Relaxed structures: TaIr4Al5

In TaIr4Al5, one Ta atom in 4 was replaced by Zr, Nb or Hf. All runs used one cell of 40 atoms, in which the atoms and the lattice relaxed.

TaIr4Al5 (P4/mmm), relaxed in HSE06:
{"group": "P4/mmm", "cell": {"a": 2.947, "c": 16.051}, "sites": [["Al", "1d", 0.5, 0.5, 0.5], ["Al", "2h", 0.5, 0.5, 0.1205], ["Al", "2h", 0.5, 0.5, 0.3099], ["Ir", "2g", 0, 0, 0.2165], ["Ir", "2g", 0, 0, 0.4061], ["Ta", "1a", 0, 0, 0]]}

TaIr4Al5 (P4/mmm), relaxed in HSE12s:
{"group": "P4/mmm", "cell": {"a": 2.94, "c": 16.017}, "sites": [["Al", "1d", 0.5, 0.5, 0.5], ["Al", "2h", 0.5, 0.5, 0.1209], ["Al", "2h", 0.5, 0.5, 0.3101], ["Ir", "2g", 0, 0, 0.2169], ["Ir", "2g", 0, 0, 0.4062], ["Ta", "1a", 0, 0, 0]]}

Zr substituting for Ta in TaIr4Al5 (P4/mmm), 1 in 4, relaxed in r2SCAN:
{"group": "I4/mmm", "cell": {"a": 5.92, "c": 32.283}, "sites": [["Al", "8f", 0.25, 0.25, 0.25], ["Al", "16m", 0.2465, 0.2465, 0.4388], ["Al", "16m", 0.2491, 0.2491, 0.1554], ["Ir", "4e", 0, 0, 0.108], ["Ir", "4e", 0, 0, 0.2031], ["Ir", "4e", 0, 0, 0.2969], ["Ir", "4e", 0, 0, 0.391], ["Ir", "8g", 0, 0.5, 0.1087], ["Ir", "8g", 0, 0.5, 0.2031], ["Ta", "2b", 0, 0, 0.5], ["Ta", "4c", 0, 0.5, 0], ["Zr", "2a", 0, 0, 0]]}

Zr substituting for Ta in TaIr4Al5 (P4/mmm), 1 in 4, relaxed in PBEsol:
{"group": "I4/mmm", "cell": {"a": 5.909, "c": 32.198}, "sites": [["Al", "8f", 0.25, 0.25, 0.25], ["Al", "16m", 0.2468, 0.2468, 0.4393], ["Al", "16m", 0.2492, 0.2492, 0.1552], ["Ir", "4e", 0, 0, 0.1077], ["Ir", "4e", 0, 0, 0.203], ["Ir", "4e", 0, 0, 0.297], ["Ir", "4e", 0, 0, 0.3914], ["Ir", "8g", 0, 0.5, 0.1083], ["Ir", "8g", 0, 0.5, 0.203], ["Ta", "2b", 0, 0, 0.5], ["Ta", "4c", 0, 0.5, 0], ["Zr", "2a", 0, 0, 0]]}

Zr substituting for Ta in TaIr4Al5 (P4/mmm), 1 in 4, relaxed in HSE06:
{"group": "I4/mmm", "cell": {"a": 5.904, "c": 32.246}, "sites": [["Al", "8f", 0.25, 0.25, 0.25], ["Al", "16m", 0.2466, 0.2466, 0.4386], ["Al", "16m", 0.2491, 0.2491, 0.1555], ["Ir", "4e", 0, 0, 0.1085], ["Ir", "4e", 0, 0, 0.2033], ["Ir", "4e", 0, 0, 0.2967], ["Ir", "4e", 0, 0, 0.3906], ["Ir", "8g", 0, 0.5, 0.1091], ["Ir", "8g", 0, 0.5, 0.2033], ["Ta", "2b", 0, 0, 0.5], ["Ta", "4c", 0, 0.5, 0], ["Zr", "2a", 0, 0, 0]]}

Zr substituting for Ta in TaIr4Al5 (P4/mmm), 1 in 4, relaxed in HSE12s:
{"group": "I4/mmm", "cell": {"a": 5.888, "c": 32.189}, "sites": [["Al", "8f", 0.25, 0.25, 0.25], ["Al", "16m", 0.2466, 0.2466, 0.4385], ["Al", "16m", 0.2491, 0.2491, 0.1556], ["Ir", "4e", 0, 0, 0.1087], ["Ir", "4e", 0, 0, 0.2034], ["Ir", "4e", 0, 0, 0.2966], ["Ir", "4e", 0, 0, 0.3904], ["Ir", "8g", 0, 0.5, 0.1093], ["Ir", "8g", 0, 0.5, 0.2034], ["Ta", "2b", 0, 0, 0.5], ["Ta", "4c", 0, 0.5, 0], ["Zr", "2a", 0, 0, 0]]}

Nb substituting for Ta in TaIr4Al5 (P4/mmm), 1 in 4, relaxed in r2SCAN:
{"group": "I4/mmm", "cell": {"a": 5.912, "c": 32.125}, "sites": [["Al", "8f", 0.25, 0.25, 0.25], ["Al", "16m", 0.2495, 0.2495, 0.44], ["Al", "16m", 0.2499, 0.2499, 0.1548], ["Ir", "4e", 0, 0, 0.1076], ["Ir", "4e", 0, 0, 0.2028], ["Ir", "4e", 0, 0, 0.2971], ["Ir", "4e", 0, 0, 0.3922], ["Ir", "8g", 0, 0.5, 0.1077], ["Ir", "8g", 0, 0.5, 0.2028], ["Nb", "2a", 0, 0, 0], ["Ta", "2b", 0, 0, 0.5], ["Ta", "4c", 0, 0.5, 0]]}

Nb substituting for Ta in TaIr4Al5 (P4/mmm), 1 in 4, relaxed in PBEsol:
{"group": "I4/mmm", "cell": {"a": 5.901, "c": 32.053}, "sites": [["Al", "8f", 0.25, 0.25, 0.25], ["Al", "16m", 0.2497, 0.2497, 0.4404], ["Al", "16m", 0.2499, 0.2499, 0.1546], ["Ir", "4e", 0, 0, 0.1072], ["Ir", "4e", 0, 0, 0.2027], ["Ir", "4e", 0, 0, 0.2973], ["Ir", "4e", 0, 0, 0.3925], ["Ir", "8g", 0, 0.5, 0.1074], ["Ir", "8g", 0, 0.5, 0.2027], ["Nb", "2a", 0, 0, 0], ["Ta", "2b", 0, 0, 0.5], ["Ta", "4c", 0, 0.5, 0]]}

Nb substituting for Ta in TaIr4Al5 (P4/mmm), 1 in 4, relaxed in HSE06:
{"group": "I4/mmm", "cell": {"a": 5.895, "c": 32.085}, "sites": [["Al", "8f", 0.25, 0.25, 0.25], ["Al", "16m", 0.2497, 0.2497, 0.4398], ["Al", "16m", 0.2499, 0.2499, 0.1549], ["Ir", "4e", 0, 0, 0.108], ["Ir", "4e", 0, 0, 0.203], ["Ir", "4e", 0, 0, 0.297], ["Ir", "4e", 0, 0, 0.3918], ["Ir", "8g", 0, 0.5, 0.1082], ["Ir", "8g", 0, 0.5, 0.203], ["Nb", "2a", 0, 0, 0], ["Ta", "2b", 0, 0, 0.5], ["Ta", "4c", 0, 0.5, 0]]}

Nb substituting for Ta in TaIr4Al5 (P4/mmm), 1 in 4, relaxed in HSE12s:
{"group": "I4/mmm", "cell": {"a": 5.88, "c": 32.028}, "sites": [["Al", "8f", 0.25, 0.25, 0.25], ["Al", "16m", 0.2497, 0.2497, 0.4396], ["Al", "16m", 0.2499, 0.2499, 0.155], ["Ir", "4e", 0, 0, 0.1082], ["Ir", "4e", 0, 0, 0.203], ["Ir", "4e", 0, 0, 0.2969], ["Ir", "4e", 0, 0, 0.3916], ["Ir", "8g", 0, 0.5, 0.1084], ["Ir", "8g", 0, 0.5, 0.2031], ["Nb", "2a", 0, 0, 0], ["Ta", "2b", 0, 0, 0.5], ["Ta", "4c", 0, 0.5, 0]]}

Hf substituting for Ta in TaIr4Al5 (P4/mmm), 1 in 4, relaxed in r2SCAN:
{"group": "I4/mmm", "cell": {"a": 5.916, "c": 32.278}, "sites": [["Al", "8f", 0.25, 0.25, 0.25], ["Al", "16m", 0.2471, 0.2471, 0.439], ["Al", "16m", 0.2493, 0.2493, 0.1553], ["Hf", "2a", 0, 0, 0], ["Ir", "4e", 0, 0, 0.108], ["Ir", "4e", 0, 0, 0.2031], ["Ir", "4e", 0, 0, 0.2969], ["Ir", "4e", 0, 0, 0.3912], ["Ir", "8g", 0, 0.5, 0.1085], ["Ir", "8g", 0, 0.5, 0.2031], ["Ta", "2b", 0, 0, 0.5], ["Ta", "4c", 0, 0.5, 0]]}

Hf substituting for Ta in TaIr4Al5 (P4/mmm), 1 in 4, relaxed in PBEsol:
{"group": "I4/mmm", "cell": {"a": 5.905, "c": 32.206}, "sites": [["Al", "8f", 0.25, 0.25, 0.25], ["Al", "16m", 0.2473, 0.2473, 0.4394], ["Al", "16m", 0.2493, 0.2493, 0.1551], ["Hf", "2a", 0, 0, 0], ["Ir", "4e", 0, 0, 0.1077], ["Ir", "4e", 0, 0, 0.203], ["Ir", "4e", 0, 0, 0.297], ["Ir", "4e", 0, 0, 0.3915], ["Ir", "8g", 0, 0.5, 0.1082], ["Ir", "8g", 0, 0.5, 0.203], ["Ta", "2b", 0, 0, 0.5], ["Ta", "4c", 0, 0.5, 0]]}

Hf substituting for Ta in TaIr4Al5 (P4/mmm), 1 in 4, relaxed in HSE06:
{"group": "I4/mmm", "cell": {"a": 5.901, "c": 32.248}, "sites": [["Al", "8f", 0.25, 0.25, 0.25], ["Al", "16m", 0.247, 0.247, 0.4387], ["Al", "16m", 0.2492, 0.2492, 0.1555], ["Hf", "2a", 0, 0, 0], ["Ir", "4e", 0, 0, 0.1086], ["Ir", "4e", 0, 0, 0.2033], ["Ir", "4e", 0, 0, 0.2967], ["Ir", "4e", 0, 0, 0.3907], ["Ir", "8g", 0, 0.5, 0.1091], ["Ir", "8g", 0, 0.5, 0.2033], ["Ta", "2b", 0, 0, 0.5], ["Ta", "4c", 0, 0.5, 0]]}

Hf substituting for Ta in TaIr4Al5 (P4/mmm), 1 in 4, relaxed in HSE12s:
{"group": "I4/mmm", "cell": {"a": 5.886, "c": 32.192}, "sites": [["Al", "8f", 0.25, 0.25, 0.25], ["Al", "16m", 0.247, 0.247, 0.4385], ["Al", "16m", 0.2492, 0.2492, 0.1556], ["Hf", "2a", 0, 0, 0], ["Ir", "4e", 0, 0, 0.1088], ["Ir", "4e", 0, 0, 0.2034], ["Ir", "4e", 0, 0, 0.2967], ["Ir", "4e", 0, 0, 0.3905], ["Ir", "8g", 0, 0.5, 0.1093], ["Ir", "8g", 0, 0.5, 0.2034], ["Ta", "2b", 0, 0, 0.5], ["Ta", "4c", 0, 0.5, 0]]}
